Relaxed point defects in CsAs3Mg4 (P4/mmm)

Each is one defect in a periodic cell, named by the atoms that it adds and removes. Nearby atoms may have rearranged, and its site needn't be the most stable one. Unless it was free, the lattice is the bulk crystal's, which may come from another functional.

Cs in place of one As atom (As17Cs7Mg24, charge +2), relaxed in r2SCAN:
48
Lattice="-4.4758 8.9517 0 0 -4.4758 -10.8153 -8.9517 -8.9517 0" pbc="T T T"
Cs -4.54 -0.129 -10.812
Cs -11.321 -2.338 -10.005
As -6.725 -6.881 -8.404
As -11.192 -6.518 -8.403
As -6.827 -2.273 -8.413
As -2.115 -2.186 -8.422
As -6.723 2.236 -8.414
Mg -8.952 -6.704 -7.062
Mg -4.474 -6.747 -7.09
Mg -6.712 -4.541 -7.113
Mg -2.235 -4.463 -7.114
Mg -4.47 -2.233 -7.147
Mg -6.722 -0.011 -7.1
Mg -2.235 0.082 -7.118
Mg -4.488 2.278 -7.087
Mg -8.932 -2.257 -6.855
Mg -8.993 -11.167 -6.829
Mg -6.706 -8.992 -6.85
Mg -11.182 -4.428 -6.823
As -4.465 -4.474 -5.477
As -4.464 0.012 -5.466
As -8.966 -8.92 -5.347
As -8.927 -4.498 -5.335
As -8.927 -0.004 -5.348
As -4.485 4.473 -5.342
Mg -6.675 -4.442 -3.761
Mg -4.469 -2.233 -3.826
Mg -8.96 -6.706 -3.666
Mg -8.93 -2.236 -3.65
Mg -11.175 0.005 -3.657
Mg -6.677 0.001 -3.734
Mg -2.258 0.002 -3.747
Mg -8.905 2.245 -3.747
Mg -4.468 2.228 -3.71
Mg -6.718 4.461 -3.745
Mg -4.477 6.714 -3.663
Mg -11.199 -4.485 -3.628
As -6.671 -6.668 -2.48
As -6.647 -2.239 -2.407
As -2.274 -2.25 -2.447
As -6.698 2.234 -2.385
As -11.194 -2.219 -2.349
As -2.242 2.206 -2.347
Cs -9.364 -4.171 -0.055
Cs -4.211 -4.139 -0.126
Cs -8.508 -0.255 -0.084
Cs -4.86 8.525 -0.099
Cs -4.453 0.073 -0.019

Cs in place of one As atom (As17Cs7Mg24, charge +4), relaxed in r2SCAN:
48
Lattice="-4.4758 8.9517 0 0 -4.4758 -10.8153 -8.9517 -8.9517 0" pbc="T T T"
Cs -11.222 -2.256 -9.537
As -6.735 2.241 -8.556
As -6.688 -6.892 -8.5
As -11.221 -6.523 -8.51
As -6.798 -2.293 -8.478
As -2.189 -2.173 -8.485
Mg -8.951 -6.721 -7.239
Mg -4.406 -6.74 -7.168
Mg -6.636 -4.606 -7.2
Mg -2.309 -4.499 -7.238
Mg -4.491 -2.239 -7.159
Mg -6.669 0.03 -7.236
Mg -2.337 0.139 -7.222
Mg -4.562 2.276 -7.197
Mg -6.701 -8.532 -6.583
Mg -11.184 -4.921 -6.572
Mg -8.407 -2.282 -6.552
Mg -0.563 -2.182 -6.569
As -4.478 -4.518 -5.508
As -4.487 0.036 -5.535
As -8.945 -8.908 -5.372
As -8.933 -4.515 -5.353
As -8.954 -0.032 -5.366
As -4.47 4.517 -5.404
Mg -4.476 -2.236 -3.889
Mg -6.664 0.008 -3.776
Mg -2.278 0.009 -3.804
Mg -4.471 2.227 -3.765
Mg -6.734 4.459 -3.794
Mg -6.662 -4.482 -3.715
Mg -8.938 2.249 -3.708
Mg -8.932 -6.714 -3.609
Mg -4.439 6.715 -3.581
Mg -11.203 -4.466 -3.533
Mg -8.961 -2.246 -3.544
Mg -11.169 0.001 -3.484
As -6.639 -2.234 -2.462
As -2.28 -2.238 -2.527
As -6.692 2.237 -2.445
As -2.257 2.191 -2.395
As -6.67 -6.675 -2.29
As -11.194 -2.236 -2.245
Cs -4.23 -4.179 -0.229
Cs -0.343 -0.302 -0.16
Cs -9.281 -4.261 -0.088
Cs -8.526 -0.177 -0.144
Cs -4.448 0.052 -0.111
Cs -4.562 4.338 -0.056

Cs in place of one As atom (As17Cs7Mg24, charge -2), relaxed in r2SCAN:
48
Lattice="-4.4758 8.9517 0 0 -4.4758 -10.8153 -8.9517 -8.9517 0" pbc="T T T"
Cs -4.453 -4.397 -10.696
Cs -4.503 -0.09 -10.706
Cs -11.107 -2.999 -10.023
As -6.711 -6.41 -8.413
As -2.24 -2.213 -8.398
As -6.783 -2.141 -8.379
As -11.18 -6.572 -8.345
As -6.735 2.295 -8.314
Mg -6.791 -8.95 -7.923
Mg -8.702 -10.991 -7.287
Mg -9.257 -1.956 -7.206
Mg -4.492 -2.204 -7.117
Mg -2.129 0.042 -7.102
Mg -8.899 -6.688 -7.023
Mg -4.56 -6.716 -7.017
Mg -2.178 -4.393 -6.992
Mg -6.829 -4.292 -6.985
Mg -6.789 0.04 -7.014
Mg -4.457 2.291 -7.004
Mg -11.199 -4.304 -6.843
As -4.459 -4.476 -5.36
As -4.458 0.008 -5.381
As -8.979 -8.926 -5.322
As -8.897 0.051 -5.275
As -8.934 -4.563 -5.224
As -4.516 4.371 -5.217
Mg -4.453 -2.265 -3.778
Mg -8.944 -2.241 -3.767
Mg -11.189 0.007 -3.811
Mg -4.475 6.718 -3.785
Mg -6.7 -4.524 -3.704
Mg -6.703 -0.01 -3.701
Mg -2.216 0.001 -3.725
Mg -8.906 2.197 -3.65
Mg -8.96 -6.763 -3.645
Mg -11.211 -4.511 -3.602
Mg -4.482 2.205 -3.626
Mg -6.694 4.411 -3.637
As -6.687 -6.725 -2.393
As -6.659 -2.284 -2.416
As -2.25 -2.261 -2.407
As -11.199 -2.204 -2.378
As -6.692 2.189 -2.255
As -2.253 2.188 -2.268
Cs -8.358 -0.353 -0.161
Cs -9.255 -4.36 -0.098
Cs -4.306 -4.271 -0.072
Cs -0.506 -0.418 -0.078

Cs in place of one As atom (As17Cs7Mg24, charge +3, atomic moments summing to 0.2 μB), relaxed in r2SCAN:
48
Lattice="-4.4758 8.9517 0 0 -4.4758 -10.8153 -8.9517 -8.9517 0" pbc="T T T"
Cs -11.262 -2.305 -9.85
As -6.729 2.239 -8.472
As -6.715 -6.884 -8.438
As -11.2 -6.519 -8.444
As -6.821 -2.28 -8.44
As -2.151 -2.18 -8.449
Mg -2.273 -4.481 -7.163
Mg -6.702 0.009 -7.151
Mg -2.281 0.107 -7.157
Mg -8.953 -6.71 -7.114
Mg -4.45 -6.742 -7.122
Mg -6.684 -4.564 -7.14
Mg -4.485 -2.234 -7.146
Mg -4.517 2.28 -7.134
Mg -9.211 -11.154 -6.73
Mg -6.704 -8.814 -6.746
Mg -11.179 -4.607 -6.734
Mg -8.743 -2.269 -6.745
As -4.473 -4.49 -5.488
As -4.472 0.02 -5.495
As -8.953 -8.921 -5.357
As -8.94 -0.019 -5.355
As -4.476 4.496 -5.371
As -8.931 -4.502 -5.337
Mg -4.468 -2.234 -3.847
Mg -2.268 -0.003 -3.767
Mg -6.726 4.466 -3.765
Mg -6.665 -4.452 -3.737
Mg -6.666 0 -3.75
Mg -8.917 2.249 -3.735
Mg -4.465 2.224 -3.738
Mg -8.95 -6.711 -3.637
Mg -11.198 -4.48 -3.588
Mg -8.937 -2.242 -3.602
Mg -11.17 -0.004 -3.584
Mg -4.461 6.712 -3.622
As -2.274 -2.246 -2.47
As -6.669 -6.673 -2.411
As -6.638 -2.235 -2.42
As -6.692 2.236 -2.418
As -2.25 2.194 -2.366
As -11.192 -2.23 -2.303
Cs -4.21 -4.141 -0.169
Cs -9.334 -4.202 -0.065
Cs -0.375 -0.382 -0.126
Cs -8.504 -0.239 -0.109
Cs -4.449 0.063 -0.058
Cs -4.552 4.349 -0.025

Cs in place of one As atom (As17Cs7Mg24, charge +1, atomic moments summing to 0.2 μB), relaxed in r2SCAN:
48
Lattice="-4.4758 8.9517 0 0 -4.4758 -10.8153 -8.9517 -8.9517 0" pbc="T T T"
Cs -4.444 -4.397 -10.813
Cs -4.539 -0.129 -10.793
Cs -11.225 -2.35 -9.998
As -6.731 -6.891 -8.382
As -11.191 -6.504 -8.379
As -6.746 -2.274 -8.431
As -2.202 -2.186 -8.436
As -6.724 2.241 -8.393
Mg -4.485 -6.771 -7.065
Mg -6.707 -4.534 -7.11
Mg -2.249 -4.449 -7.098
Mg -4.471 -2.233 -7.134
Mg -6.712 -0.02 -7.092
Mg -2.243 0.076 -7.112
Mg -4.482 2.302 -7.06
Mg -8.988 -11.176 -6.958
Mg -8.955 -6.702 -7.034
Mg -8.933 -2.241 -6.985
Mg -6.704 -9.111 -6.922
Mg -11.201 -4.317 -6.875
As -4.467 -4.483 -5.447
As -4.466 0.021 -5.437
As -8.975 -8.926 -5.349
As -8.934 -4.487 -5.34
As -8.918 0 -5.339
As -4.503 4.468 -5.321
Mg -6.69 -4.455 -3.759
Mg -4.467 -2.235 -3.812
Mg -8.968 -6.706 -3.677
Mg -8.932 -2.236 -3.692
Mg -11.18 0.007 -3.691
Mg -6.688 0.006 -3.72
Mg -2.249 0.013 -3.738
Mg -8.907 2.234 -3.726
Mg -4.478 2.238 -3.691
Mg -6.712 4.453 -3.718
Mg -4.482 6.718 -3.701
Mg -11.204 -4.484 -3.648
As -6.688 -6.682 -2.475
As -11.193 -2.218 -2.366
As -6.656 -2.246 -2.408
As -2.266 -2.243 -2.434
As -6.704 2.228 -2.35
As -2.247 2.218 -2.338
Cs -4.222 -4.141 -0.096
Cs -8.497 -0.26 -0.067
Cs -4.836 8.557 -0.078
Cs -9.351 -4.202 -0.035

Cs in place of one As atom (As17Cs7Mg24, charge -1, atomic moments summing to 0.2 μB), relaxed in r2SCAN:
48
Lattice="-4.4758 8.9517 0 0 -4.4758 -10.8153 -8.9517 -8.9517 0" pbc="T T T"
Cs -4.44 -4.394 -10.747
Cs -4.509 -0.077 -10.748
Cs -11.065 -2.792 -10.029
As -11.183 -6.591 -8.375
As -6.722 -6.642 -8.388
As -6.738 -2.199 -8.412
As -2.278 -2.205 -8.428
As -6.736 2.275 -8.344
Mg -6.704 -9.102 -7.377
Mg -8.85 -11.164 -7.229
Mg -6.76 -4.409 -7.062
Mg -4.494 -2.204 -7.103
Mg -9.072 -2.132 -7.127
Mg -6.764 0.014 -7.05
Mg -2.195 0.042 -7.104
Mg -8.938 -6.674 -7.038
Mg -4.523 -6.73 -7.022
Mg -2.214 -4.411 -7.034
Mg -4.468 2.308 -7.035
Mg -11.251 -4.327 -6.918
As -8.962 -8.93 -5.377
As -4.462 -4.468 -5.39
As -4.472 0.027 -5.396
As -8.959 -4.474 -5.312
As -8.919 0.042 -5.303
As -4.523 4.426 -5.247
Mg -6.712 -4.477 -3.754
Mg -4.455 -2.24 -3.785
Mg -11.191 0.02 -3.77
Mg -4.482 6.727 -3.755
Mg -8.976 -6.714 -3.701
Mg -8.944 -2.216 -3.726
Mg -6.71 0.014 -3.7
Mg -2.224 0.018 -3.742
Mg -8.914 2.213 -3.659
Mg -11.217 -4.481 -3.628
Mg -4.489 2.241 -3.639
Mg -6.698 4.439 -3.644
As -6.719 -6.683 -2.446
As -6.655 -2.264 -2.42
As -11.197 -2.196 -2.367
As -2.259 -2.233 -2.404
As -6.706 2.214 -2.275
As -2.242 2.211 -2.312
Cs -8.358 -0.357 -0.101
Cs -0.442 -0.365 -0.056
Cs -9.205 -4.332 -0.017
Cs -4.343 -4.209 -0.024

Mg in place of one As atom (As17Cs6Mg25, charge -3), relaxed in r2SCAN:
48
Lattice="-4.4758 8.9517 0 0 -4.4758 -10.8153 -8.9517 -8.9517 0" pbc="T T T"
Cs -8.957 -4.507 -10.764
Cs -4.464 -4.448 -10.793
Cs -4.457 4.429 -10.781
As -11.156 -6.753 -8.517
As -11.162 -2.157 -8.524
As -2.322 -2.19 -8.526
As -6.782 2.154 -8.509
As -6.74 -6.678 -8.403
As -6.723 -2.266 -8.393
Mg -8.984 -11.236 -7.102
Mg -6.757 -8.942 -7.113
Mg -8.998 -6.683 -7.072
Mg -4.475 -6.719 -7.098
Mg -11.27 -4.46 -7.105
Mg -2.187 -4.491 -7.114
Mg -4.463 -2.272 -7.067
Mg -8.988 -2.239 -7.103
Mg -6.702 -0.015 -7.095
Mg -2.255 -0.002 -7.14
Mg -4.482 2.275 -7.097
Mg -6.724 -4.476 -6.995
As -8.972 -8.879 -5.417
As -4.472 -4.528 -5.406
As -8.967 -4.444 -5.41
As -4.47 -0.09 -5.399
As -8.958 -0.009 -5.408
Mg -4.489 4.463 -5.407
Mg -6.715 -4.496 -3.821
Mg -8.979 -6.698 -3.749
Mg -11.257 -4.48 -3.712
Mg -8.967 -2.254 -3.717
Mg -4.442 -2.288 -3.746
Mg -11.216 -0.005 -3.722
Mg -6.685 -0.03 -3.703
Mg -2.238 -0.015 -3.677
Mg -8.928 2.218 -3.714
Mg -4.46 2.267 -3.704
Mg -6.648 4.441 -3.699
Mg -4.487 6.66 -3.73
As -6.718 -6.706 -2.423
As -6.701 -2.294 -2.413
As -11.139 -2.177 -2.312
As -2.285 -2.215 -2.3
As -6.758 2.134 -2.286
As -2.169 2.173 -2.29
Cs -8.978 -4.524 -0.022
Cs -4.489 -4.468 -0.049
Cs -4.503 4.512 -0.038

Mg in place of one Cs atom (As18Cs5Mg25, charge +1), loosely relaxed in r2SCAN:
48
Lattice="-4.4758 8.9517 0 0 -4.4758 -10.8153 -8.9517 -8.9517 0" pbc="T T T"
Cs -9.318 -4.532 -10.814
Cs -4.992 -4.397 -10.81
Cs -9.036 -0.129 -10.812
As -2.228 -2.226 -8.453
As -6.684 2.302 -8.457
As -11.185 -6.704 -8.428
As -6.722 -6.671 -8.411
As -11.162 -2.188 -8.41
As -6.709 -2.209 -8.421
Mg -8.926 -11.165 -7.134
Mg -6.698 -8.919 -7.079
Mg -8.955 -6.693 -7.069
Mg -4.513 -6.653 -7.09
Mg -11.172 -4.438 -7.128
Mg -6.737 -4.436 -7.074
Mg -2.194 -4.39 -7.081
Mg -8.947 -2.201 -7.081
Mg -4.456 -2.226 -7.102
Mg -6.681 -0.016 -7.099
Mg -2.215 0.007 -7.107
Mg -4.405 2.281 -7.073
As -8.938 -8.947 -5.398
As -8.936 -4.456 -5.405
As -4.402 -4.422 -5.392
As -4.457 0.018 -5.411
As -8.895 0.068 -5.44
As -4.475 4.499 -5.402
Mg -8.908 -6.706 -3.693
Mg -11.153 -4.479 -3.731
Mg -6.693 -4.461 -3.729
Mg -8.926 -2.234 -3.736
Mg -4.496 -2.193 -3.713
Mg -11.164 0.025 -3.69
Mg -6.715 0.023 -3.725
Mg -2.183 0.064 -3.74
Mg -4.448 2.238 -3.714
Mg -8.92 2.268 -3.728
Mg -6.662 4.451 -3.707
Mg -4.387 6.749 -3.747
As -6.661 -6.684 -2.409
As -11.154 -2.244 -2.396
As -6.7 -2.224 -2.392
As -2.176 -2.198 -2.352
As -2.211 2.234 -2.385
As -6.687 2.254 -2.382
Cs -8.887 -4.688 -0.002
Mg -1.577 -1.469 -0.001
Cs -4.223 4.196 -0.007

One interstitial Mg atom (As36Cs12Mg49, charge +2), relaxed in r2SCAN:
97
Lattice="-4.4758 -13.4275 0 -8.9517 4.4758 10.8153 -8.9517 -4.4758 -10.8153" pbc="T T T"
As -11.192 -11.116 -8.468
As -11.195 -6.707 -8.421
As -11.191 -15.663 -8.154
Mg -13.591 -15.661 -7.143
Mg -11.194 -13.264 -7.145
Mg -8.941 -11.153 -7.119
Mg -13.445 -11.148 -7.11
Mg -11.203 -8.924 -7.069
Mg -8.96 -6.746 -7.119
Mg -6.711 -4.636 -7.15
Mg -11.236 -4.481 -7.109
As -13.391 -13.465 -5.406
As -8.992 -13.466 -5.409
As -13.433 -8.958 -5.408
As -8.951 -8.951 -5.408
As -13.426 -4.479 -5.408
As -8.91 -4.436 -5.406
Mg -6.713 -2.239 -5.408
Mg -15.708 -13.413 -3.701
Mg -11.191 -13.267 -3.667
Mg -17.908 -11.18 -3.727
Mg -13.444 -11.151 -3.7
Mg -8.943 -11.156 -3.696
Mg -6.699 -8.979 -3.746
Mg -15.676 -8.948 -3.727
Mg -11.202 -8.928 -3.744
Mg -13.441 -6.718 -3.726
Mg -8.961 -6.749 -3.697
Mg -6.709 -4.638 -3.67
Mg -15.667 -4.482 -3.715
Mg -11.234 -4.483 -3.703
Mg -13.46 -2.237 -3.749
Mg -9.113 -2.236 -3.665
Mg -4.311 -2.241 -3.672
As -6.712 -2.239 -2.662
As -15.67 -11.185 -2.389
As -6.708 -11.195 -2.394
As -15.668 -6.718 -2.393
As -11.196 -6.71 -2.396
As -15.666 -2.238 -2.392
As -11.192 -11.119 -2.345
As -6.711 -6.786 -2.347
As -11.263 -2.236 -2.346
Cs -17.851 -8.903 -0.058
Cs -13.451 -13.391 0.042
Cs -8.934 -13.394 0.041
Cs -13.418 -8.912 0.003
Cs -8.981 -8.931 0.026
Cs -4.504 -8.928 -0.033
Cs -17.874 -4.496 -0.026
Cs -13.437 -4.516 -0.003
Cs -4.447 -4.499 0.033
Cs -13.403 -0.036 -0.043
Cs -9.003 -4.524 0.057
As -15.591 -11.19 2.346
As -6.787 -11.186 2.349
As -15.662 -2.309 2.343
As -11.188 -11.188 2.391
As -15.658 -6.717 2.395
As -11.186 -6.708 2.393
As -6.719 -6.708 2.392
As -11.184 -2.241 2.388
As -6.716 -2.24 2.377
Mg -17.741 -11.19 3.664
Mg -13.394 -11.189 3.748
Mg -15.62 -8.943 3.703
Mg -11.187 -8.945 3.715
Mg -6.761 -8.935 3.702
Mg -13.413 -6.708 3.726
Mg -8.959 -6.702 3.734
Mg -15.653 -4.499 3.744
Mg -11.178 -4.478 3.727
Mg -6.728 -4.469 3.724
Mg -13.411 -2.276 3.7
Mg -8.946 -2.246 3.727
Mg -4.49 -2.239 3.724
Mg -11.147 -0.013 3.7
Mg -6.718 -0.003 3.713
Mg -8.985 -11.186 3.751
As -13.428 -8.947 5.408
As -8.948 -8.945 5.41
As -13.421 -4.469 5.408
As -8.951 -4.475 5.407
As -13.465 0.039 5.406
As -8.955 -0.005 5.405
Mg -15.618 -8.945 7.109
Mg -11.185 -8.947 7.102
Mg -13.412 -6.711 7.091
Mg -11.175 -4.482 7.091
Mg -13.409 -2.278 7.109
Mg -8.944 -2.249 7.081
Mg -11.142 -0.015 7.113
Mg -8.917 2.235 7.064
As -11.186 -6.711 8.438
As -11.184 -2.242 8.423
As -11.116 2.235 8.466
Cs -8.969 4.443 10.774

As in place of one Mg atom (As37Cs12Mg47, charge +3), relaxed in r2SCAN:
96
Lattice="-4.4758 -13.4275 0 -8.9517 4.4758 10.8153 -8.9517 -4.4758 -10.8153" pbc="T T T"
As -11.172 -11.18 -8.399
As -11.207 -6.717 -8.392
As -11.448 -15.657 -8.219
Mg -8.923 -11.155 -7.066
Mg -13.435 -11.14 -7.142
Mg -8.945 -6.763 -7.137
Mg -11.158 -13.315 -6.98
Mg -11.19 -8.951 -7.042
Mg -11.221 -4.581 -6.976
Mg -6.68 -4.574 -6.98
As -13.431 -15.663 -6.817
As -13.429 -13.53 -5.359
As -8.968 -13.416 -5.353
As -13.435 -8.982 -5.384
As -8.946 -8.928 -5.38
As -13.412 -4.484 -5.355
As -8.951 -4.371 -5.355
Mg -17.922 -11.18 -3.688
Mg -8.932 -11.177 -3.684
Mg -11.191 -8.956 -3.737
Mg -6.681 -8.968 -3.701
Mg -15.697 -8.946 -3.712
Mg -13.447 -6.727 -3.696
Mg -15.691 -4.479 -3.675
Mg -15.702 -13.452 -3.647
Mg -11.157 -13.446 -3.649
Mg -13.436 -11.087 -3.608
Mg -8.942 -6.815 -3.624
Mg -11.223 -4.455 -3.648
Mg -6.676 -4.449 -3.646
Mg -13.453 -2.246 -3.638
Mg -4.452 -2.233 -3.641
Mg -8.952 -2.237 -3.503
As -15.666 -11.202 -2.372
As -11.191 -11.191 -2.38
As -15.67 -6.724 -2.368
As -11.188 -6.714 -2.392
As -6.712 -6.703 -2.382
As -6.716 -11.184 -2.333
As -15.681 -2.249 -2.342
As -11.215 -2.243 -2.296
As -6.689 -2.232 -2.298
Cs -17.841 -8.856 -0.007
Cs -9.017 -8.878 0.026
Cs -4.46 -8.885 -0.012
Cs -17.894 -4.486 0.01
Cs -4.459 -4.458 0.027
Cs -17.898 -0.077 -0.007
Cs -13.391 -0.084 0.02
Cs -4.516 -0.073 0.023
Cs -13.439 -8.935 0.069
Cs -13.449 -4.499 0.059
Cs -8.964 -4.459 0.072
Cs -8.958 0.009 0.076
As -15.743 -11.179 2.445
As -11.11 -11.188 2.446
As -15.653 -6.703 2.425
As -11.199 -6.711 2.424
As -6.74 -6.715 2.415
As -15.642 -2.236 2.424
As -11.187 -2.237 2.421
As -6.727 -2.245 2.426
As -6.459 -11.189 2.593
Mg -4.507 -2.269 3.75
Mg -13.427 -11.186 3.766
Mg -15.668 -8.931 3.761
Mg -11.187 -8.939 3.761
Mg -6.753 -8.847 3.836
Mg -13.423 -6.715 3.776
Mg -8.984 -6.69 3.763
Mg -15.632 -4.479 3.769
Mg -11.193 -4.473 3.758
Mg -6.75 -4.474 3.763
Mg -13.397 -2.26 3.763
Mg -8.962 -2.234 3.768
Mg -11.196 -0.006 3.754
Mg -6.714 -0.013 3.757
Mg -17.896 -11.18 3.919
Mg -8.96 -11.192 3.926
As -13.426 -8.956 5.438
As -13.42 -4.475 5.45
As -8.961 -4.484 5.443
As -8.953 0.011 5.426
As -8.938 -8.956 5.468
As -13.446 0.013 5.46
Mg -15.642 -8.947 7.149
Mg -13.422 -6.713 7.143
Mg -11.187 -4.476 7.141
Mg -13.407 -2.247 7.111
Mg -8.961 -2.237 7.112
Mg -11.168 0.005 7.143
Mg -8.951 2.236 7.108
Mg -11.208 -8.957 7.156
As -11.186 -6.717 8.482
As -11.189 -2.23 8.457
As -11.174 2.241 8.468

As in place of one Mg atom (As37Cs12Mg47, charge +2, atomic moments summing to 0.5 μB), relaxed in r2SCAN:
96
Lattice="-4.4758 -13.4275 0 -8.9517 4.4758 10.8153 -8.9517 -4.4758 -10.8153" pbc="T T T"
As -11.183 -11.172 -8.429
As -11.196 -6.723 -8.427
As -11.415 -15.659 -8.31
Mg -8.936 -11.172 -7.094
Mg -13.433 -11.122 -7.123
Mg -11.191 -8.947 -7.068
Mg -8.948 -6.775 -7.121
Mg -11.196 -13.324 -7.022
Mg -11.184 -4.57 -7.021
Mg -6.721 -4.571 -7.022
As -13.429 -15.66 -6.869
As -13.43 -13.367 -5.368
As -8.976 -13.427 -5.396
As -8.947 -8.962 -5.4
As -13.432 -8.941 -5.403
As -13.403 -4.468 -5.397
As -8.953 -4.533 -5.364
Mg -15.684 -13.416 -3.682
Mg -11.176 -13.423 -3.683
Mg -17.911 -11.173 -3.725
Mg -8.945 -11.187 -3.716
Mg -13.435 -11.097 -3.659
Mg -11.19 -8.953 -3.738
Mg -6.692 -8.972 -3.726
Mg -15.687 -8.933 -3.731
Mg -8.946 -6.803 -3.668
Mg -13.436 -6.716 -3.722
Mg -15.676 -4.471 -3.72
Mg -11.204 -4.477 -3.681
Mg -6.695 -4.481 -3.681
Mg -13.432 -2.236 -3.698
Mg -8.952 -2.238 -3.673
Mg -4.472 -2.239 -3.697
As -15.674 -11.174 -2.383
As -11.191 -11.18 -2.384
As -6.714 -11.197 -2.377
As -15.669 -6.705 -2.396
As -11.191 -6.723 -2.389
As -6.709 -6.724 -2.39
As -15.669 -2.237 -2.396
As -11.187 -2.234 -2.38
As -6.72 -2.237 -2.379
Cs -17.863 -8.87 -0.036
Cs -13.437 -8.929 0.029
Cs -8.992 -8.887 -0.006
Cs -4.463 -8.891 -0.035
Cs -17.894 -4.484 -0.01
Cs -13.44 -4.489 0.027
Cs -8.961 -4.461 0.035
Cs -4.467 -4.468 0.004
Cs -13.398 -0.069 -0.024
Cs -4.505 -0.062 -0.02
Cs -8.957 -0.006 0.028
As -15.747 -11.186 2.409
As -11.112 -11.186 2.411
As -15.66 -6.709 2.395
As -11.194 -6.707 2.395
As -6.725 -6.697 2.388
As -15.657 -2.247 2.389
As -11.19 -2.236 2.398
As -6.719 -2.235 2.395
As -6.49 -11.186 2.506
Mg -13.43 -11.185 3.721
Mg -15.678 -8.939 3.729
Mg -11.18 -8.936 3.728
Mg -13.424 -6.716 3.734
Mg -8.97 -6.688 3.726
Mg -15.644 -4.486 3.738
Mg -11.193 -4.472 3.728
Mg -6.739 -4.457 3.736
Mg -13.414 -2.256 3.727
Mg -8.958 -2.228 3.731
Mg -4.492 -2.247 3.723
Mg -11.205 -0.005 3.728
Mg -6.705 -0.005 3.73
Mg -17.926 -11.187 3.849
Mg -8.93 -11.183 3.848
Mg -6.713 -8.848 3.792
As -13.427 -8.956 5.399
As -8.93 -8.948 5.419
As -13.424 -4.479 5.417
As -8.958 -4.474 5.411
As -13.454 0.004 5.417
As -8.953 0.014 5.394
Mg -15.654 -8.956 7.1
Mg -11.196 -8.95 7.101
Mg -13.421 -6.719 7.097
Mg -11.187 -4.477 7.096
Mg -13.42 -2.252 7.082
Mg -8.956 -2.231 7.079
Mg -11.181 0.002 7.096
Mg -8.952 2.238 7.076
As -11.184 -6.715 8.441
As -11.19 -2.234 8.416
As -11.187 2.235 8.421
Cs -8.948 4.408 10.778

One Mg vacancy (As36Cs12Mg47, charge -2), relaxed in r2SCAN:
95
Lattice="-4.4758 -13.4275 0 -8.9517 4.4758 10.8153 -8.9517 -4.4758 -10.8153" pbc="T T T"
As -11.22 -11.222 -8.418
As -11.163 -6.68 -8.424
Mg -15.485 -13.586 -7.171
Mg -11.374 -13.595 -7.172
Mg -11.009 -4.31 -7.175
Mg -6.9 -4.317 -7.175
Mg -8.998 -11.254 -7.095
Mg -11.193 -8.949 -7.139
Mg -13.424 -11.18 -7.044
Mg -8.961 -6.723 -7.047
As -8.96 -13.452 -5.44
As -13.428 -13.318 -5.378
As -8.959 -8.991 -5.42
As -13.425 -8.909 -5.42
As -8.954 -4.589 -5.38
As -13.424 -4.454 -5.441
Mg -8.952 -2.241 -3.981
Mg -15.642 -13.403 -3.776
Mg -11.214 -13.416 -3.773
Mg -17.902 -11.194 -3.775
Mg -8.954 -11.212 -3.762
Mg -6.714 -8.965 -3.752
Mg -15.665 -8.936 -3.751
Mg -13.428 -6.691 -3.76
Mg -15.645 -4.466 -3.769
Mg -11.166 -4.494 -3.777
Mg -6.738 -4.506 -3.781
Mg -13.405 -2.231 -3.788
Mg -4.501 -2.248 -3.786
Mg -13.427 -11.175 -3.739
Mg -11.19 -8.952 -3.737
Mg -8.955 -6.73 -3.734
As -6.756 -2.251 -2.487
As -11.15 -2.236 -2.487
As -15.685 -11.165 -2.411
As -11.177 -11.184 -2.401
As -6.709 -11.205 -2.433
As -15.669 -6.698 -2.417
As -11.208 -6.72 -2.396
As -6.697 -6.739 -2.408
As -15.655 -2.233 -2.431
Cs -8.94 -4.47 -0.058
Cs -8.953 -0.029 -0.064
Cs -17.914 -13.422 -0.04
Cs -8.942 -13.437 -0.039
Cs -4.475 -13.351 0.025
Cs -8.938 -8.954 -0.028
Cs -4.479 -9.028 0.026
Cs -17.926 -8.946 -0.027
Cs -13.433 -8.948 -0.024
Cs -17.916 -4.451 -0.013
Cs -4.475 -4.495 -0.025
Cs -13.43 -4.443 -0.036
As -20.034 -11.194 2.204
As -6.822 -11.185 2.206
As -15.625 -11.193 2.362
As -11.234 -11.185 2.364
As -15.685 -6.724 2.38
As -11.182 -6.714 2.382
As -6.68 -6.737 2.398
As -15.704 -2.213 2.393
As -11.202 -2.233 2.376
As -6.698 -2.224 2.375
Mg -17.919 -11.195 3.597
Mg -8.939 -11.186 3.595
Mg -13.43 -11.19 3.712
Mg -15.678 -8.968 3.711
Mg -11.185 -8.96 3.711
Mg -8.91 -6.761 3.703
Mg -13.436 -6.717 3.696
Mg -15.694 -4.473 3.69
Mg -11.192 -4.472 3.702
Mg -6.69 -4.473 3.689
Mg -13.474 -2.188 3.701
Mg -8.947 -2.231 3.693
Mg -4.433 -2.171 3.716
Mg -11.199 0.01 3.708
Mg -6.707 0.018 3.709
As -13.43 -8.955 5.386
As -8.945 -8.954 5.371
As -13.434 -4.476 5.369
As -8.947 -4.467 5.372
As -13.434 -0.001 5.371
As -8.952 -0.001 5.388
Mg -15.686 -8.966 7.048
Mg -11.17 -8.953 7.043
Mg -13.43 -6.724 7.045
Mg -11.191 -4.474 7.048
Mg -11.212 -0.003 7.043
Mg -13.429 -2.235 7.05
Mg -8.95 -2.228 7.057
Mg -8.953 2.238 7.078
As -11.192 -6.71 8.371
As -11.189 -2.242 8.386
As -11.203 2.227 8.385
